Relaxed crystal structures

TaBC2 (R-3m), relaxed in r2SCAN:
{"group": "R-3m", "cell": {"a": 3.243, "c": 15.453}, "sites": [["C", "6c", 0, 0, 0.0921], ["B", "3a", 0, 0, 0], ["Ta", "3b", 0, 0, 0.5]]}

Y2CO (R-3m), relaxed in r2SCAN:
{"group": "R-3m", "cell": {"a": 3.523, "c": 17.114}, "sites": [["Y", "6c", 0, 0, 0.2529], ["C", "3a", 0, 0, 0], ["O", "3b", 0, 0, 0.5]]}

La2CSe (R-3m), relaxed in r2SCAN:
{"group": "R-3m", "cell": {"a": 4.043, "c": 21.094}, "sites": [["La", "6c", 0, 0, 0.2642], ["C", "3a", 0, 0, 0], ["Se", "3b", 0, 0, 0.5]]}

Al2CO (R-3m), relaxed in r2SCAN:
{"group": "R-3m", "cell": {"a": 2.968, "c": 14.356}, "sites": [["Al", "6c", 0, 0, 0.2612], ["C", "3a", 0, 0, 0], ["O", "3b", 0, 0, 0.5]]}

ZrRu2C (R-3m), relaxed in r2SCAN:
{"group": "R-3m", "cell": {"a": 4.605, "c": 9.179}, "sites": [["Ru", "6c", 0, 0, 0.2199], ["C", "3a", 0, 0, 0], ["Zr", "3b", 0, 0, 0.5]]}

Sc2CO (R-3m), relaxed in r2SCAN:
{"group": "R-3m", "cell": {"a": 3.512, "c": 18.378}, "sites": [["Sc", "6c", 0, 0, 0.3975], ["C", "3a", 0, 0, 0], ["O", "3b", 0, 0, 0.5]]}
